Relaxed structures from a DFT study of the etch step *Sr + *OH + HI(g) → *Sr-I + H2O(g) (HI turning OH into H2O, with its I going to Sr) on hydroxylated tetragonal SrTiO3(001), SrO-ended, with 3.3 OH that bridge two Sr and 3.3 lattice OH per nm²

They can include metastable forms and reference structures, such as a clean host or a free molecule. Learned potentials proposed many of the starting structures, and made any amorphous part.

A slab (H15IO63Sr24Ti16), relaxed in r2SCAN+rVV10 with the first 52 atoms held:
119
Lattice="11.0046 0 0 0 11.0046 0 0 0 27.5" pbc="T T F"
H 7.202 3.811 6.001
H 1.052 4.454 6.001
H 1.699 9.312 6
H 6.559 9.95 6.001
O 7.132 3.881 6.954
O 1.125 4.382 6.954
O 1.627 9.383 6.953
O 6.628 9.88 6.954
H 2.567 8.441 7.75
H 5.689 10.823 7.749
H 8.071 2.937 7.75
H 0.185 5.322 7.752
O 5.189 0.32 8.47
O 8.568 2.433 8.471
O 10.689 5.822 8.472
O 3.065 7.939 8.47
Sr 2.659 0.046 8.571
O 10.838 0.168 8.592
O 2.918 2.586 8.591
Sr 0.096 2.71 8.569
Sr 5.461 2.849 8.569
Sr 2.797 5.41 8.571
Sr 8.16 5.549 8.572
O 5.336 5.67 8.591
O 8.421 8.091 8.593
Sr 5.598 8.211 8.57
Sr 10.963 8.352 8.569
Sr 8.299 10.91 8.571
O 6.912 4.096 10.231
O 1.341 4.164 10.23
O 1.41 9.598 10.231
O 6.843 9.667 10.232
Ti 10.989 0.018 10.427
O 6.875 1.38 10.446
Ti 2.769 2.735 10.428
O 9.629 4.127 10.438
Ti 5.487 5.519 10.428
O 1.373 6.882 10.445
Ti 8.273 8.237 10.431
O 4.128 9.629 10.438
Ti 5.491 0.014 10.511
O 1.373 1.379 10.488
Ti 8.268 2.739 10.513
O 4.128 4.127 10.488
Ti 10.993 5.516 10.512
O 6.875 6.882 10.488
Ti 2.765 8.243 10.513
O 9.63 9.63 10.49
O 4.135 1.363 10.721
O 9.615 1.387 10.721
O 4.112 6.889 10.72
O 9.636 6.866 10.723
Sr 2.701 0.04 12.436
Sr 0.053 2.72 12.436
Sr 5.464 2.803 12.436
O 2.601 2.904 12.433
O 8.095 2.899 12.431
O 5.658 5.344 12.429
O 0.149 5.353 12.429
Sr 2.784 5.451 12.435
Sr 8.205 5.54 12.434
Sr 5.553 8.209 12.428
Sr 10.969 8.303 12.434
O 2.604 8.414 12.431
O 8.091 8.419 12.429
O 0.159 10.85 12.431
O 5.653 10.854 12.44
Sr 8.299 10.955 12.427
O 9.607 1.378 14.144
O 4.115 6.891 14.144
O 9.631 6.87 14.143
O 4.14 1.357 14.171
Ti 5.506 0.008 14.335
Ti 11.001 0.017 14.428
O 1.374 1.381 14.366
O 6.871 1.375 14.446
Ti 2.768 2.734 14.442
Ti 8.278 2.757 14.353
O 4.127 4.123 14.372
O 9.629 4.126 14.401
Ti 5.487 5.51 14.429
Ti 10.994 5.526 14.355
O 1.368 6.881 14.406
O 6.87 6.882 14.368
Ti 2.76 8.243 14.353
Ti 8.268 8.239 14.437
O 4.13 9.627 14.44
O 9.63 9.632 14.375
O 6.911 4.096 14.633
O 1.34 4.166 14.634
O 1.408 9.599 14.634
O 6.843 9.667 14.634
Sr 8.345 10.969 16.242
Sr 2.65 0.042 16.315
O 10.848 0.178 16.266
O 2.909 2.589 16.278
Sr 0.106 2.719 16.315
Sr 5.458 2.843 16.308
Sr 2.795 5.405 16.31
Sr 8.14 5.56 16.328
O 5.334 5.667 16.266
O 8.389 8.11 16.271
Sr 5.549 8.176 16.254
Sr 10.941 8.363 16.326
O 5.203 0.287 16.435
O 8.585 2.465 16.38
O 10.674 5.823 16.381
O 3.045 7.926 16.381
H 8.067 2.951 17.109
H 0.176 5.331 17.109
H 2.553 8.434 17.112
H 5.61 10.908 17.236
O 7.131 3.863 17.891
O 1.112 4.407 17.901
O 1.629 9.365 17.889
H 7.191 3.759 18.842
H 1.692 9.312 18.844
H 1.052 4.48 18.855
I 6.776 9.791 19.026

A slab (H15IO63Sr24Ti16), relaxed in r2SCAN+rVV10 with the first 52 atoms held:
119
Lattice="11.0046 0 0 0 11.0046 0 0 0 27.5" pbc="T T F"
H 7.202 3.811 6.001
H 1.052 4.454 6.002
H 1.699 9.312 6
H 6.559 9.95 6.001
O 7.132 3.881 6.954
O 1.125 4.382 6.954
O 1.627 9.383 6.953
O 6.628 9.88 6.954
H 8.071 2.937 7.75
H 2.566 8.441 7.75
H 5.688 10.823 7.749
H 0.185 5.322 7.752
O 5.189 0.32 8.47
O 8.568 2.434 8.471
O 10.689 5.822 8.472
O 3.065 7.939 8.47
Sr 2.659 0.046 8.571
O 10.838 0.168 8.592
O 2.918 2.586 8.591
Sr 0.096 2.71 8.569
Sr 5.461 2.849 8.569
Sr 2.797 5.41 8.571
Sr 8.16 5.549 8.572
O 5.336 5.67 8.591
O 8.421 8.091 8.593
Sr 5.598 8.211 8.57
Sr 10.963 8.352 8.569
Sr 8.299 10.91 8.571
O 6.912 4.096 10.231
O 1.342 4.164 10.23
O 1.41 9.598 10.231
O 6.843 9.667 10.232
Ti 10.989 0.018 10.427
O 6.875 1.38 10.446
Ti 2.769 2.735 10.428
O 9.629 4.127 10.438
Ti 5.487 5.519 10.428
O 1.372 6.882 10.445
Ti 8.272 8.237 10.431
O 4.128 9.629 10.438
Ti 5.491 0.014 10.511
O 1.373 1.379 10.488
Ti 8.268 2.739 10.513
O 4.128 4.127 10.488
Ti 10.993 5.516 10.512
O 6.876 6.882 10.488
Ti 2.765 8.243 10.513
O 9.63 9.63 10.49
O 4.135 1.363 10.721
O 9.615 1.387 10.722
O 4.112 6.889 10.72
O 9.636 6.866 10.723
Sr 2.701 0.041 12.437
Sr 0.053 2.72 12.435
Sr 5.464 2.804 12.435
O 2.601 2.904 12.433
O 8.096 2.901 12.431
O 5.657 5.345 12.43
O 0.15 5.355 12.429
Sr 2.784 5.452 12.436
Sr 8.204 5.541 12.436
Sr 5.553 8.21 12.428
Sr 10.968 8.304 12.434
O 2.605 8.413 12.431
O 8.091 8.418 12.429
O 0.159 10.849 12.43
O 5.654 10.854 12.439
Sr 8.299 10.955 12.43
O 9.612 1.383 14.143
O 4.12 6.897 14.146
O 9.637 6.875 14.145
O 4.145 1.362 14.171
Ti 5.5 0.003 14.335
Ti 10.999 0.019 14.428
O 1.378 1.379 14.366
O 6.876 1.375 14.447
Ti 2.768 2.735 14.442
Ti 8.272 2.754 14.353
O 4.124 4.128 14.372
O 9.628 4.132 14.399
Ti 5.486 5.511 14.43
Ti 10.989 5.52 14.355
O 1.374 6.881 14.41
O 6.874 6.88 14.369
Ti 2.753 8.239 14.353
Ti 8.268 8.239 14.439
O 4.129 9.633 14.437
O 9.628 9.635 14.375
O 6.91 4.096 14.632
O 1.34 4.166 14.634
O 1.407 9.597 14.633
O 6.844 9.667 14.634
Sr 8.343 10.973 16.246
Sr 2.65 0.04 16.313
O 10.848 0.178 16.265
O 2.909 2.587 16.277
Sr 0.107 2.718 16.314
Sr 5.455 2.841 16.305
Sr 2.795 5.408 16.31
Sr 8.138 5.555 16.332
O 5.335 5.668 16.267
O 8.389 8.109 16.273
Sr 5.55 8.177 16.254
Sr 10.939 8.36 16.322
O 5.202 0.286 16.433
O 8.59 2.471 16.378
O 10.676 5.821 16.382
O 3.049 7.935 16.383
H 8.067 2.947 17.112
H 0.177 5.33 17.111
H 2.548 8.439 17.11
H 5.609 10.908 17.235
O 7.125 3.847 17.891
O 1.121 4.406 17.9
O 1.618 9.364 17.89
H 7.173 3.757 18.845
H 1.716 9.31 18.842
H 1.056 4.46 18.855
I 6.767 9.802 19.028

A slab (H15IO63Sr24Ti16), relaxed in r2SCAN+rVV10 with the first 52 atoms held:
119
Lattice="11.0046 0 0 0 11.0046 0 0 0 27.5" pbc="T T F"
H 7.2 3.81 6
H 1.05 4.45 6
H 1.7 9.31 6
H 6.56 9.95 6
O 7.13 3.88 6.95
O 1.12 4.38 6.95
O 1.63 9.38 6.95
O 6.63 9.88 6.95
H 8.07 2.94 7.75
H 0.19 5.32 7.75
H 2.57 8.44 7.75
H 5.69 10.82 7.75
O 5.19 0.32 8.47
O 8.57 2.43 8.47
O 10.69 5.82 8.47
O 3.07 7.94 8.47
Sr 2.66 0.05 8.57
O 10.84 0.17 8.59
O 2.92 2.59 8.59
Sr 0.1 2.71 8.57
Sr 5.46 2.85 8.57
Sr 2.8 5.41 8.57
Sr 8.16 5.55 8.57
O 5.34 5.67 8.59
O 8.42 8.09 8.59
Sr 5.6 8.21 8.57
Sr 10.96 8.35 8.57
Sr 8.3 10.91 8.57
O 6.91 4.1 10.23
O 1.34 4.16 10.23
O 1.41 9.6 10.23
O 6.84 9.67 10.23
Ti 10.99 0.02 10.43
O 6.87 1.38 10.45
Ti 2.77 2.74 10.43
O 9.63 4.13 10.44
Ti 5.49 5.52 10.43
O 1.37 6.88 10.45
Ti 8.27 8.24 10.43
O 4.13 9.63 10.44
Ti 5.49 0.01 10.51
O 1.37 1.38 10.49
Ti 8.27 2.74 10.51
O 4.13 4.13 10.49
Ti 10.99 5.52 10.51
O 6.88 6.88 10.49
Ti 2.77 8.24 10.51
O 9.63 9.63 10.49
O 4.13 1.36 10.72
O 9.61 1.39 10.72
O 4.11 6.89 10.72
O 9.64 6.87 10.72
Sr 2.7 0.04 12.434
Sr 0.052 2.721 12.434
Sr 5.466 2.801 12.433
O 2.6 2.906 12.432
O 8.098 2.906 12.43
O 5.659 5.349 12.429
O 0.144 5.352 12.429
Sr 2.781 5.452 12.437
Sr 8.206 5.541 12.435
Sr 5.552 8.209 12.431
Sr 10.97 8.305 12.432
O 2.609 8.418 12.429
O 8.089 8.42 12.427
O 5.651 10.85 12.44
O 0.156 10.853 12.43
Sr 8.296 10.957 12.429
O 9.612 1.387 14.144
O 4.121 6.899 14.144
O 9.635 6.876 14.142
O 4.143 1.362 14.168
Ti 5.497 0.001 14.334
Ti 10.999 0.017 14.429
O 1.377 1.381 14.369
O 6.877 1.378 14.436
Ti 2.769 2.736 14.44
Ti 8.269 2.748 14.352
O 4.125 4.128 14.366
O 9.627 4.134 14.411
Ti 5.487 5.508 14.429
Ti 10.985 5.519 14.354
O 1.374 6.884 14.396
O 6.874 6.882 14.375
Ti 2.75 8.234 14.351
Ti 8.27 8.241 14.439
O 4.129 9.635 14.448
O 9.627 9.638 14.372
O 6.91 4.1 14.632
O 1.339 4.167 14.632
O 1.407 9.601 14.631
O 6.843 9.668 14.636
Sr 5.539 8.168 16.247
Sr 2.657 0.048 16.308
O 10.843 0.174 16.266
O 2.914 2.595 16.275
Sr 0.1 2.712 16.31
Sr 5.462 2.853 16.311
Sr 2.788 5.4 16.313
Sr 8.147 5.564 16.325
O 5.327 5.663 16.266
O 8.398 8.117 16.273
Sr 10.951 8.37 16.329
Sr 8.334 10.962 16.253
O 5.212 0.305 16.43
O 8.579 2.459 16.38
O 10.686 5.835 16.38
O 3.037 7.922 16.378
H 8.069 2.952 17.11
H 0.175 5.331 17.109
H 2.556 8.441 17.109
H 5.599 10.906 17.232
O 7.14 3.874 17.891
O 1.1 4.394 17.9
O 1.649 9.378 17.892
H 7.194 3.778 18.844
H 1.745 9.322 18.845
H 1.038 4.459 18.854
I 6.712 9.764 19.021

A slab (H15IO63Sr24Ti16), relaxed in r2SCAN+rVV10 with the first 52 atoms held:
119
Lattice="11.0046 0 0 0 11.0046 0 0 0 27.5" pbc="T T F"
H 7.2 3.81 6
H 1.05 4.45 6
H 1.7 9.31 6
H 6.56 9.95 6
O 7.13 3.88 6.95
O 1.12 4.38 6.95
O 1.63 9.38 6.95
O 6.63 9.88 6.95
H 8.07 2.94 7.75
H 0.19 5.32 7.75
H 2.57 8.44 7.75
H 5.69 10.82 7.75
O 5.19 0.32 8.47
O 8.57 2.43 8.47
O 10.69 5.82 8.47
O 3.07 7.94 8.47
Sr 2.66 0.05 8.57
O 10.84 0.17 8.59
O 2.92 2.59 8.59
Sr 0.1 2.71 8.57
Sr 5.46 2.85 8.57
Sr 2.8 5.41 8.57
Sr 8.16 5.55 8.57
O 5.34 5.67 8.59
O 8.42 8.09 8.59
Sr 5.6 8.21 8.57
Sr 10.96 8.35 8.57
Sr 8.3 10.91 8.57
O 6.91 4.1 10.23
O 1.34 4.16 10.23
O 1.41 9.6 10.23
O 6.84 9.67 10.23
Ti 10.99 0.02 10.43
O 6.87 1.38 10.45
Ti 2.77 2.74 10.43
O 9.63 4.13 10.44
Ti 5.49 5.52 10.43
O 1.37 6.88 10.45
Ti 8.27 8.24 10.43
O 4.13 9.63 10.44
Ti 5.49 0.01 10.51
O 1.37 1.38 10.49
Ti 8.27 2.74 10.51
O 4.13 4.13 10.49
Ti 10.99 5.52 10.51
O 6.88 6.88 10.49
Ti 2.77 8.24 10.51
O 9.63 9.63 10.49
O 4.13 1.36 10.72
O 9.61 1.39 10.72
O 4.11 6.89 10.72
O 9.64 6.87 10.72
Sr 2.698 0.037 12.437
Sr 0.048 2.709 12.448
Sr 5.463 2.802 12.421
O 2.589 2.914 12.431
O 8.14 2.879 12.428
O 0.147 5.345 12.434
O 5.63 5.38 12.419
Sr 2.788 5.456 12.435
Sr 8.201 5.546 12.421
Sr 5.549 8.216 12.437
Sr 10.971 8.307 12.44
O 2.616 8.398 12.437
O 8.093 8.42 12.43
O 0.129 10.877 12.437
O 5.655 10.85 12.434
Sr 8.298 10.958 12.45
O 4.14 1.373 14.146
O 9.612 6.845 14.146
O 4.114 6.871 14.192
O 9.581 1.4 14.279
Ti 8.259 2.758 14.32
Ti 5.501 -0.001 14.357
O 1.365 1.384 14.37
O 6.866 1.399 14.419
Ti 2.758 2.727 14.435
O 4.124 4.127 14.371
O 9.628 4.114 14.44
Ti 0.013 5.516 14.359
Ti 5.5 5.511 14.41
O 1.363 6.889 14.413
O 6.861 6.901 14.373
Ti 2.772 8.246 14.364
Ti 8.284 8.253 14.438
O 4.139 9.62 14.42
O 9.644 9.621 14.371
Ti 10.998 0.012 14.464
O 6.894 4.132 14.453
O 1.343 4.167 14.645
O 1.425 9.6 14.629
O 6.861 9.684 14.649
Sr 5.474 2.799 16.163
Sr 8.213 5.535 16.162
Sr 2.665 0.036 16.333
O 10.873 0.133 16.27
O 2.905 2.579 16.271
Sr 2.849 5.395 16.309
O 5.467 5.541 16.308
O 8.429 8.098 16.272
Sr 5.616 8.17 16.31
Sr 10.98 8.348 16.333
O 5.194 0.318 16.379
Sr 0.138 2.71 16.402
O 10.692 5.816 16.38
O 3.079 7.924 16.394
Sr 8.308 10.885 16.405
O 8.089 2.898 16.458
H 0.222 5.342 17.106
H 2.596 8.414 17.139
H 5.673 10.793 17.106
H 8.44 2.573 17.314
O 1.196 4.477 17.881
O 1.662 9.355 17.894
O 6.545 9.822 17.881
H 1.025 4.403 18.822
H 6.611 9.987 18.824
H 1.616 9.4 18.851
I 9.437 1.607 19.221
